Relaxed structures from a DFT study of an O vacancy near the interface of amorphous HfO2 on monolayer WS2

They can include metastable forms and reference structures, such as a clean host or a free molecule. Learned potentials proposed many of the starting structures, and made any amorphous part.

A reaction's end (H10Hf46O95S32W16, charge +2), relaxed in r2SCAN+rVV10:
199
Lattice="12.6808 0 0 0 10.9819 0 0 0 19.6542" pbc="T T T"
S 7.683 1.565 1.427
S 12.454 4.29 1.444
S 1.361 7.044 1.428
S 7.677 7.04 1.425
S 10.863 7.026 1.404
S 2.953 9.813 1.431
S 9.284 9.821 1.415
S 12.469 9.815 1.394
S 1.36 1.567 1.456
S 4.513 1.575 1.451
S 10.877 1.573 1.456
S 2.934 4.312 1.48
S 6.101 4.301 1.45
S 9.286 4.28 1.454
S 4.505 7.061 1.469
S 6.103 9.813 1.454
W 10.884 8.876 2.944
W 12.453 0.634 3.004
W 2.937 0.651 3.017
W 6.111 0.65 3.007
W 9.271 0.651 2.987
W 1.35 3.395 3.03
W 4.525 3.401 3.024
W 7.689 3.389 3.006
W 10.869 3.394 3.028
W 2.935 6.144 3.028
W 6.105 6.137 3.01
W 9.268 6.13 2.982
W 12.453 6.132 2.988
W 1.355 8.88 2.972
W 4.529 8.889 3.011
W 7.691 8.877 2.98
S 10.848 7.053 4.513
S 9.298 9.769 4.497
S 12.456 9.769 4.522
S 10.841 1.538 4.571
S 1.331 1.56 4.571
S 4.539 1.572 4.566
S 7.694 1.559 4.57
S 2.942 4.315 4.607
S 6.117 4.315 4.58
S 9.27 4.316 4.574
S 12.447 4.326 4.585
S 1.343 7.064 4.562
S 4.531 7.061 4.583
S 7.698 7.059 4.554
S 2.928 9.777 4.551
S 6.125 9.796 4.573
H 2.821 0.276 6.37
H 3.08 0.99 6.359
H 11.329 7.914 6.625
H 8.862 9.978 6.704
H 8.901 3.413 7.162
O 12.084 7.808 7.217
O 11.812 10.675 7.195
O 11.93 2.503 7.363
H 6.201 5.41 7.415
O 9.049 10.646 7.372
Hf 10.568 1.138 7.474
O 6.683 6.246 7.545
O 3.429 6.548 7.645
O 8.83 2.801 7.916
O 5.221 3.885 7.866
O 4.235 9.82 7.94
O 1.256 4.831 7.998
O 1.867 9.893 8.02
O 2.599 2.664 8.202
Hf 3.427 4.662 8.233
O 5.091 1.123 8.313
O 11.074 4.846 8.444
Hf 12.517 6.145 8.373
Hf 3.03 0.615 8.489
Hf 12.629 9.483 8.504
Hf 3.162 8.223 8.622
O 7.489 8.893 8.562
Hf 6.54 2.608 8.683
Hf 0.578 2.963 8.722
Hf 5.953 10.209 8.859
O 1.134 7.669 9.014
O 7.456 0.659 9.254
O 0.954 1.061 9.338
Hf 7.129 6.93 9.288
O 10.441 0.633 9.395
O 9.09 6.325 9.449
Hf 9.078 9.948 9.427
O 5.18 7.904 9.549
O 10.699 8.75 9.465
O 7.41 4.386 9.615
Hf 9.546 4.301 9.685
O 3.623 5.124 10.187
O 3.168 0.199 10.408
O 11.281 3.089 10.438
O 12.227 6.371 10.395
O 0.423 9.698 10.5
O 5.934 2.49 10.564
O 1.043 3.693 10.564
O 2.957 8.144 10.722
O 5.782 10.489 10.797
O 8.433 8.443 10.888
O 8.639 2.637 10.955
Hf 10.164 7.236 10.988
O 6.394 6.152 11.135
Hf 0.824 7.856 11.216
Hf 1.168 0.492 11.298
Hf 10.337 1.511 11.283
Hf 4.5 6.848 11.279
O 8.887 10.875 11.304
Hf 7.11 1.006 11.431
O 10.271 5.2 11.42
Hf 6.763 4.115 11.634
Hf 12.236 4.594 11.748
Hf 2.78 3.956 11.755
Hf 4.051 10.142 11.942
O 1.474 5.521 12.075
O 11.614 8.118 12.132
O 12.055 0.766 12.241
O 2.017 2.108 12.351
O 4.85 4.146 12.417
O 5.146 8.472 12.458
O 2.101 10.209 12.558
Hf 8.251 9.23 12.789
O 6.909 2.375 13.031
O 8.172 4.645 13.05
O 9.278 7.322 13.022
O 4.587 0.59 13.067
O 1.473 7.878 13.085
O 3.714 6.46 13.155
O 7.133 10.817 13.185
O 9.805 1.671 13.263
O 12.368 3.507 13.416
O 9.953 9.775 13.525
O 12.178 6.091 13.727
O 2.714 4.056 13.806
Hf 1.751 6.087 14.106
Hf 11.044 7.902 14.109
Hf 11.138 0.338 14.177
O 6.014 5.895 14.244
Hf 1.35 2.498 14.296
Hf 8.554 2.99 14.303
Hf 8.05 6.245 14.431
Hf 4.994 7.67 14.354
O 7.161 8.265 14.386
Hf 5.93 0.862 14.493
Hf 4.634 4.441 14.543
Hf 1.594 9.423 14.454
O 12.235 9.57 14.546
O 1.75 0.482 14.788
O 3.553 9.043 14.87
O 4.768 2.45 15.178
O 9.998 6.143 15.182
Hf 11.562 4.75 15.274
O 12.44 1.688 15.409
O 0.93 4.54 15.44
O 10.206 3.22 15.478
O 7.821 4.489 15.539
O 3.453 5.867 15.528
O 1.303 7.529 15.457
O 7.537 1.768 15.556
O 5.705 10.283 15.697
O 10.164 0.505 15.849
O 9.94 8.676 15.902
O 2.254 2.552 16.208
O 5.251 7.777 16.377
O 11.976 6.488 16.52
O 7.847 6.898 16.491
O 5.281 4.463 16.642
Hf 7.074 8.858 16.607
O 1.637 9.621 16.729
Hf 1.279 0.66 16.829
Hf 3.903 9.464 16.89
Hf 11.215 2.04 17.1
Hf 4.235 2.405 17.161
O 11.8 4.033 17.248
Hf 10.153 7.082 17.157
O 8.071 10.495 17.168
Hf 0.808 7.696 17.349
O 3.345 0.484 17.38
Hf 1.21 3.952 17.399
Hf 7.202 5.038 17.358
Hf 10.234 10.144 17.407
O 12.05 0.077 17.469
Hf 7.749 1.523 17.537
Hf 3.802 5.957 17.515
O 1.627 5.891 17.936
O 3.078 7.875 17.857
O 5.812 1.527 17.961
O 11.581 8.435 17.994
O 0.527 2.166 18.092
O 3.256 3.961 18.102
O 9.732 1.224 18.24
O 7.835 3.406 18.165
O 5.663 9.381 18.168
O 9.151 5.631 18.258
O 8.915 8.478 18.272
O 5.684 6.09 18.531
H 5.859 10.242 18.569
H 9.534 4.846 18.667
H 5.851 6.916 19.002
H 8.758 8.279 19.201

A reaction's end (H10Hf46O95S32W16, charge +2), relaxed in r2SCAN+rVV10:
199
Lattice="12.6808 0 0 0 10.9819 0 0 0 19.6542" pbc="T T T"
S 1.401 1.429 1.539
S 4.551 1.434 1.537
S 7.719 1.427 1.504
S 10.92 1.433 1.534
S 6.135 4.169 1.517
S 9.33 4.153 1.511
S 12.507 4.16 1.521
S 1.409 6.915 1.513
S 4.543 6.936 1.549
S 7.72 6.916 1.492
S 10.914 6.903 1.478
S 2.993 9.679 1.523
S 6.138 9.679 1.535
S 9.326 9.688 1.501
S 12.515 9.678 1.488
S 2.977 4.171 1.556
W 9.314 6.002 3.046
W 10.925 8.742 3.031
W 2.978 0.514 3.106
W 6.146 0.518 3.095
W 9.311 0.522 3.069
W 12.497 0.501 3.092
W 1.396 3.256 3.114
W 4.568 3.259 3.105
W 7.731 3.26 3.067
W 10.913 3.266 3.091
W 2.979 6.006 3.107
W 6.148 6.006 3.077
W 12.498 6.003 3.067
W 1.404 8.747 3.069
W 7.73 8.745 3.058
W 4.566 8.759 3.102
S 7.732 1.439 4.644
S 10.884 1.422 4.649
S 6.166 4.184 4.645
S 9.312 4.188 4.634
S 1.389 6.924 4.649
S 7.743 6.922 4.622
S 10.889 6.918 4.593
S 9.333 9.637 4.58
S 12.495 9.633 4.614
S 1.381 1.415 4.665
S 4.566 1.429 4.671
S 2.993 4.178 4.68
S 12.487 4.195 4.654
S 4.579 6.922 4.658
S 2.973 9.656 4.659
S 6.167 9.663 4.658
H 8.964 10.138 6.674
H 11.263 7.424 6.91
H 8.922 3.433 7.181
H 2.383 2.013 7.305
O 11.92 10.733 7.288
H 6.288 5.435 7.401
O 12.101 7.511 7.384
O 9.132 10.787 7.369
O 11.972 2.698 7.508
Hf 10.675 1.2 7.552
O 1.585 4.722 7.63
O 6.664 6.31 7.585
O 3.602 6.633 7.635
O 5.285 3.865 7.791
H 11.248 4.082 7.803
O 4.268 9.817 7.852
O 8.909 2.85 7.962
O 1.881 9.782 8.004
O 10.947 4.937 8.233
O 5.082 1.114 8.288
Hf 3.605 4.768 8.292
Hf 3.074 0.492 8.408
Hf 12.604 9.307 8.408
Hf 0.998 2.904 8.529
O 7.534 8.971 8.496
Hf 0.158 5.89 8.56
Hf 6.542 2.587 8.689
Hf 3.247 8.23 8.655
Hf 5.955 10.203 8.866
O 1.285 7.496 9.058
O 7.445 0.684 9.244
O 1.062 1.084 9.274
Hf 7.181 7.032 9.29
O 10.431 0.726 9.442
O 9.111 6.386 9.421
O 10.677 8.854 9.408
Hf 9.066 10.053 9.417
O 2.916 3.152 9.535
O 7.403 4.421 9.599
O 5.266 8.083 9.579
Hf 9.479 4.36 9.718
O 0.498 4.292 9.891
O 3.702 5.496 10.184
O 3.153 0.147 10.343
O 12.137 6.537 10.406
O 0.413 9.69 10.354
O 5.902 2.535 10.549
O 11.084 3.193 10.587
O 3.018 8.261 10.769
O 5.76 10.561 10.798
O 8.416 8.522 10.855
O 8.538 2.684 10.989
Hf 10.177 7.35 10.961
O 6.466 6.23 11.127
Hf 1.13 0.487 11.221
Hf 0.831 7.924 11.198
Hf 10.285 1.557 11.343
Hf 4.581 6.968 11.326
O 8.837 10.933 11.315
O 10.21 5.334 11.415
Hf 7.064 1.06 11.455
Hf 2.941 3.954 11.493
Hf 6.785 4.162 11.616
Hf 12.145 4.678 11.708
Hf 4.031 10.173 11.919
O 1.492 5.38 11.956
O 1.769 2.28 12.073
O 11.61 8.242 12.134
O 12.016 0.738 12.197
O 4.849 4.228 12.319
O 5.218 8.587 12.503
O 2.042 10.218 12.492
Hf 8.224 9.274 12.788
O 8.172 4.665 13.05
O 9.253 7.378 13.002
O 1.471 7.859 13.039
O 4.528 0.643 13.063
O 6.842 2.428 13.051
O 3.722 6.546 13.146
O 7.106 10.864 13.198
O 9.776 1.686 13.305
O 12.271 3.53 13.369
O 9.925 9.81 13.53
O 12.148 6.1 13.602
O 2.77 3.994 13.687
Hf 1.78 6.052 14.004
Hf 11.026 7.917 14.096
Hf 11.146 0.345 14.17
Hf 1.308 2.568 14.166
O 5.993 5.929 14.199
Hf 8.512 3.01 14.321
Hf 8.028 6.274 14.416
Hf 5.01 7.729 14.364
O 7.16 8.298 14.409
Hf 1.583 9.428 14.405
Hf 5.888 0.874 14.496
Hf 4.626 4.443 14.504
O 12.224 9.567 14.559
O 1.687 0.527 14.671
O 3.548 9.101 14.829
O 9.966 6.141 15.138
O 4.77 2.477 15.172
Hf 11.539 4.761 15.182
O 0.918 4.545 15.318
O 12.418 1.75 15.366
O 1.372 7.511 15.38
O 10.165 3.253 15.481
O 7.774 4.515 15.529
O 3.416 5.807 15.488
O 7.504 1.774 15.564
O 5.689 10.279 15.693
O 10.154 0.525 15.831
O 9.9 8.691 15.887
O 2.242 2.581 16.119
O 11.96 6.584 16.34
O 5.218 7.777 16.381
O 7.832 6.913 16.491
O 5.264 4.493 16.622
Hf 7.064 8.874 16.631
O 1.622 9.655 16.64
Hf 1.256 0.708 16.734
Hf 3.878 9.497 16.864
Hf 11.199 2.083 17.066
Hf 4.209 2.439 17.138
Hf 10.147 7.093 17.121
O 11.804 4.101 17.168
O 8.06 10.511 17.175
O 3.315 0.516 17.32
Hf 1.205 3.976 17.304
Hf 0.804 7.721 17.251
O 12.049 0.106 17.418
Hf 7.183 5.059 17.36
Hf 10.234 10.166 17.383
Hf 7.726 1.54 17.543
Hf 3.782 5.98 17.471
O 1.591 5.918 17.848
O 3.041 7.903 17.813
O 5.78 1.556 17.949
O 0.514 2.208 18.022
O 11.579 8.431 17.951
O 3.219 3.991 18.068
O 9.731 1.252 18.219
O 7.821 3.424 18.16
O 9.148 5.65 18.247
O 5.628 9.409 18.166
O 8.922 8.492 18.264
O 5.649 6.077 18.533
H 5.818 10.266 18.577
H 9.523 4.872 18.677
H 5.806 6.862 19.074
H 8.8 8.298 19.2

A reaction's end (H10Hf46O95S32W16, charge +2), relaxed in r2SCAN+rVV10:
199
Lattice="12.6808 0 0 0 10.9819 0 0 0 19.6542" pbc="T T T"
S 7.717 1.576 1.424
S 10.914 1.583 1.45
S 12.493 4.301 1.442
S 7.711 7.05 1.425
S 10.9 7.036 1.4
S 1.399 7.055 1.428
S 2.991 9.824 1.431
S 9.321 9.83 1.41
S 12.507 9.825 1.391
S 1.399 1.579 1.454
S 4.55 1.586 1.452
S 2.972 4.324 1.481
S 6.137 4.312 1.451
S 9.322 4.289 1.451
S 4.542 7.073 1.472
S 6.139 9.824 1.453
W 10.921 8.886 2.94
W 12.49 0.645 3
W 2.974 0.662 3.017
W 6.147 0.661 3.007
W 9.308 0.661 2.981
W 1.387 3.406 3.029
W 4.562 3.412 3.026
W 7.726 3.399 3.004
W 10.906 3.403 3.024
W 6.141 6.148 3.012
W 9.304 6.14 2.978
W 12.489 6.143 2.985
W 2.971 6.155 3.031
W 1.392 8.891 2.971
W 4.566 8.9 3.013
W 7.729 8.888 2.978
S 10.883 7.064 4.508
S 9.337 9.781 4.493
S 12.492 9.78 4.52
S 10.877 1.548 4.566
S 1.366 1.571 4.57
S 4.576 1.582 4.567
S 7.733 1.569 4.567
S 2.977 4.326 4.609
S 6.155 4.325 4.581
S 9.308 4.325 4.57
S 12.482 4.336 4.582
S 1.377 7.075 4.563
S 4.568 7.072 4.586
S 7.737 7.07 4.554
S 2.964 9.788 4.551
S 6.163 9.807 4.573
H 2.873 0.276 6.364
H 3.113 0.997 6.365
H 11.323 7.912 6.623
H 8.852 9.971 6.705
H 8.889 3.409 7.163
O 12.076 7.805 7.219
O 11.798 10.669 7.193
O 11.917 2.499 7.366
H 6.192 5.407 7.412
O 9.035 10.641 7.371
Hf 10.555 1.133 7.474
O 6.674 6.242 7.544
O 3.418 6.544 7.645
O 8.817 2.797 7.916
O 5.21 3.881 7.866
O 4.223 9.815 7.942
O 1.244 4.828 8
O 1.855 9.89 8.016
O 2.587 2.659 8.2
Hf 3.416 4.658 8.232
O 5.079 1.119 8.316
O 11.062 4.844 8.445
Hf 12.505 6.141 8.374
Hf 3.017 0.611 8.489
Hf 12.617 9.481 8.504
Hf 3.15 8.219 8.621
O 7.476 8.888 8.564
Hf 6.528 2.603 8.684
Hf 0.566 2.958 8.723
Hf 5.941 10.205 8.861
O 1.122 7.666 9.015
O 7.445 0.654 9.255
O 0.941 1.056 9.338
Hf 7.117 6.924 9.288
O 10.429 0.629 9.395
Hf 9.065 9.943 9.428
O 9.078 6.321 9.45
O 5.168 7.898 9.549
O 10.688 8.746 9.465
O 7.398 4.382 9.616
Hf 9.534 4.298 9.686
O 3.61 5.119 10.187
O 3.156 0.194 10.408
O 11.268 3.085 10.438
O 12.216 6.367 10.396
O 0.411 9.695 10.501
O 5.923 2.486 10.565
O 1.031 3.687 10.565
O 2.945 8.14 10.722
O 5.771 10.484 10.799
O 8.421 8.439 10.889
O 8.627 2.632 10.955
Hf 10.152 7.232 10.989
O 6.381 6.147 11.135
Hf 0.812 7.852 11.216
Hf 1.156 0.488 11.299
Hf 10.325 1.506 11.283
Hf 4.488 6.843 11.279
O 8.876 10.871 11.304
Hf 7.099 1.002 11.433
O 10.259 5.196 11.421
Hf 6.751 4.111 11.636
Hf 12.224 4.589 11.749
Hf 2.768 3.951 11.756
Hf 4.038 10.138 11.943
O 1.462 5.516 12.075
O 11.602 8.113 12.133
O 12.043 0.761 12.242
O 2.006 2.103 12.353
O 4.838 4.14 12.418
O 5.133 8.467 12.46
O 2.089 10.204 12.559
Hf 8.239 9.226 12.791
O 6.898 2.37 13.032
O 9.266 7.317 13.023
O 4.575 0.585 13.069
O 8.16 4.64 13.05
O 1.462 7.874 13.085
O 3.701 6.454 13.154
O 7.121 10.813 13.186
O 9.793 1.667 13.263
O 12.356 3.503 13.417
O 9.941 9.771 13.526
O 12.166 6.087 13.729
O 2.702 4.051 13.808
Hf 1.738 6.082 14.107
Hf 11.031 7.898 14.11
Hf 11.126 0.334 14.178
O 6.002 5.889 14.244
Hf 1.338 2.493 14.297
Hf 8.542 2.986 14.304
Hf 8.037 6.241 14.432
Hf 4.979 7.663 14.356
O 7.148 8.26 14.386
Hf 5.918 0.857 14.495
Hf 4.622 4.436 14.543
Hf 1.581 9.419 14.456
O 12.223 9.566 14.547
O 1.738 0.477 14.79
O 3.541 9.039 14.871
O 4.756 2.445 15.178
O 9.986 6.139 15.184
Hf 11.549 4.746 15.276
O 12.427 1.683 15.411
O 0.918 4.535 15.442
O 10.194 3.216 15.478
O 7.809 4.485 15.54
O 3.443 5.866 15.527
O 1.29 7.524 15.458
O 7.525 1.764 15.556
O 5.692 10.28 15.7
O 10.151 0.501 15.85
O 9.928 8.671 15.902
O 2.241 2.547 16.209
O 5.239 7.772 16.378
O 11.964 6.483 16.522
O 7.834 6.894 16.491
O 5.269 4.458 16.643
Hf 7.061 8.853 16.608
O 1.625 9.616 16.73
Hf 1.266 0.655 16.831
Hf 3.891 9.46 16.891
Hf 11.203 2.035 17.102
Hf 4.223 2.4 17.162
O 11.788 4.028 17.249
Hf 10.141 7.078 17.157
O 8.058 10.491 17.168
Hf 0.795 7.691 17.35
O 3.333 0.479 17.381
Hf 1.197 3.947 17.4
Hf 7.19 5.034 17.359
Hf 10.222 10.139 17.41
O 12.037 0.072 17.469
Hf 7.738 1.518 17.538
Hf 3.789 5.952 17.515
O 1.615 5.887 17.937
O 3.066 7.87 17.858
O 5.801 1.524 17.962
O 11.569 8.432 17.995
O 0.514 2.161 18.093
O 3.243 3.957 18.102
O 9.72 1.219 18.243
O 7.827 3.402 18.164
O 5.65 9.376 18.17
O 9.138 5.629 18.26
O 8.902 8.475 18.272
O 5.671 6.084 18.531
H 5.846 10.236 18.571
H 9.52 4.843 18.669
H 5.836 6.911 19.002
H 8.742 8.27 19.2

A reaction's end (H10Hf46O95S32W16, charge +2), relaxed in HSE06+D3(BJ):
199
Lattice="12.6808 0 0 0 10.9819 0 0 0 19.6542" pbc="T T T"
S 7.71 1.389 1.526
S 6.125 4.133 1.537
S 9.32 4.12 1.53
S 12.495 4.123 1.539
S 1.395 6.876 1.534
S 7.71 6.88 1.516
S 10.903 6.867 1.505
S 2.979 9.64 1.542
S 9.312 9.643 1.532
S 12.501 9.64 1.512
S 1.388 1.39 1.556
S 4.541 1.395 1.559
S 10.908 1.394 1.554
S 2.965 4.132 1.571
S 4.533 6.897 1.568
S 6.127 9.636 1.552
W 10.914 8.704 3.046
W 2.963 0.474 3.111
W 6.139 0.477 3.098
W 9.299 0.482 3.078
W 12.487 0.463 3.099
W 1.383 3.217 3.116
W 4.557 3.226 3.108
W 7.721 3.223 3.073
W 10.902 3.229 3.096
W 2.966 5.967 3.109
W 6.138 5.969 3.085
W 9.303 5.965 3.057
W 12.486 5.963 3.075
W 1.39 8.708 3.076
W 4.553 8.72 3.107
W 7.717 8.706 3.071
S 7.721 1.402 4.635
S 10.875 1.385 4.636
S 6.154 4.146 4.636
S 9.302 4.149 4.627
S 12.477 4.154 4.647
S 1.377 6.885 4.64
S 4.564 6.883 4.649
S 7.731 6.882 4.62
S 10.88 6.879 4.593
S 2.959 9.616 4.65
S 9.32 9.6 4.582
S 12.485 9.597 4.611
S 1.372 1.378 4.657
S 4.557 1.391 4.655
S 2.977 4.139 4.667
S 6.152 9.624 4.651
H 8.998 10.132 6.673
H 11.26 7.371 6.904
H 5.027 1.242 7.082
H 9 3.457 7.161
H 2.366 1.985 7.33
O 11.868 10.649 7.286
O 12.076 2.553 7.419
H 6.278 5.467 7.375
O 12.093 7.483 7.374
O 9.115 10.789 7.365
Hf 10.709 1.188 7.53
O 6.698 6.316 7.559
O 1.592 4.687 7.657
O 3.6 6.598 7.651
O 5.334 3.857 7.815
O 8.916 2.878 7.933
O 4.221 9.827 7.901
O 5.082 1.152 8.047
O 1.83 9.753 7.974
Hf 3.605 4.728 8.313
Hf 2.893 0.415 8.424
O 11.015 4.983 8.367
Hf 12.546 9.247 8.43
Hf 0.954 2.924 8.535
O 7.524 8.964 8.504
Hf 0.082 5.84 8.579
Hf 6.715 2.733 8.713
Hf 3.21 8.189 8.653
Hf 5.948 10.139 8.854
O 1.258 7.514 9.064
O 7.364 0.691 9.198
O 1.047 1.077 9.289
Hf 7.187 7.005 9.287
O 10.411 0.739 9.431
O 9.11 6.448 9.436
O 10.663 8.865 9.418
Hf 9.06 10.069 9.407
O 2.924 3.152 9.549
Hf 9.616 4.432 9.646
O 7.462 4.473 9.582
O 5.269 8.073 9.565
O 0.532 4.273 9.96
O 3.694 5.498 10.19
O 3.141 0.15 10.335
O 12.164 6.558 10.448
O 0.415 9.696 10.358
O 5.912 2.575 10.496
O 11.08 3.212 10.635
O 3.028 8.256 10.759
O 5.718 10.57 10.754
O 8.489 2.648 10.943
O 8.421 8.546 10.866
Hf 10.184 7.368 10.975
O 6.458 6.223 11.113
Hf 1.106 0.496 11.245
Hf 0.847 7.936 11.205
Hf 10.248 1.577 11.326
Hf 4.581 6.962 11.329
O 8.799 10.95 11.29
Hf 7.026 1.071 11.429
O 10.229 5.365 11.411
Hf 2.93 3.96 11.495
Hf 6.811 4.17 11.614
Hf 12.159 4.703 11.731
Hf 4.021 10.18 11.916
O 1.503 5.399 11.988
O 1.772 2.279 12.093
O 11.62 8.264 12.14
O 11.992 0.756 12.183
O 4.863 4.236 12.312
O 5.201 8.594 12.493
O 2.043 10.229 12.493
Hf 8.23 9.298 12.784
O 4.555 0.665 13.018
O 6.852 2.441 13.032
O 9.26 7.406 13.008
O 1.497 7.872 13.048
O 8.178 4.679 13.054
O 3.745 6.543 13.155
O 7.092 10.875 13.169
O 9.773 1.712 13.29
O 12.292 3.56 13.393
O 9.926 9.841 13.521
O 12.162 6.128 13.636
O 2.779 4.007 13.689
Hf 1.784 6.067 14.014
Hf 11.031 7.954 14.082
Hf 11.147 0.375 14.156
Hf 1.318 2.587 14.177
O 6.01 5.954 14.202
Hf 8.525 3.031 14.319
Hf 8.045 6.297 14.427
Hf 5.02 7.747 14.36
O 7.166 8.317 14.403
Hf 1.583 9.438 14.414
Hf 5.893 0.898 14.473
Hf 4.63 4.473 14.489
O 12.229 9.606 14.531
O 1.696 0.535 14.676
O 3.549 9.104 14.829
O 9.991 6.183 15.148
O 4.777 2.498 15.159
Hf 11.555 4.784 15.205
O 0.933 4.555 15.334
O 12.43 1.756 15.363
O 1.329 7.53 15.386
O 7.506 1.792 15.545
O 10.178 3.276 15.47
O 7.798 4.544 15.531
O 3.422 5.83 15.488
O 5.693 10.299 15.668
O 10.167 0.547 15.824
O 9.957 8.708 15.886
O 2.25 2.586 16.123
O 11.975 6.53 16.439
O 5.222 7.808 16.379
O 7.837 6.948 16.494
O 5.272 4.516 16.608
Hf 7.048 8.906 16.623
O 1.632 9.663 16.642
Hf 1.27 0.717 16.733
Hf 3.874 9.502 16.86
Hf 11.216 2.083 17.062
Hf 4.222 2.444 17.125
Hf 10.168 7.118 17.135
O 11.823 4.074 17.173
O 8.069 10.524 17.157
O 3.325 0.526 17.314
Hf 1.217 3.976 17.314
Hf 0.816 7.716 17.269
O 12.057 0.123 17.418
Hf 7.193 5.078 17.358
Hf 10.248 10.184 17.37
Hf 7.739 1.556 17.525
Hf 3.787 5.979 17.471
O 3.043 7.907 17.81
O 5.795 1.564 17.936
O 1.622 5.913 17.866
O 0.539 2.204 18.025
O 11.606 8.45 17.955
O 7.818 3.437 18.146
O 3.237 3.989 18.061
O 9.733 1.263 18.207
O 9.151 5.668 18.247
O 5.623 9.468 18.153
O 8.964 8.527 18.272
O 5.651 6.07 18.537
H 5.795 10.348 18.513
H 9.522 4.893 18.676
H 5.804 6.804 19.136
H 8.861 8.394 19.215
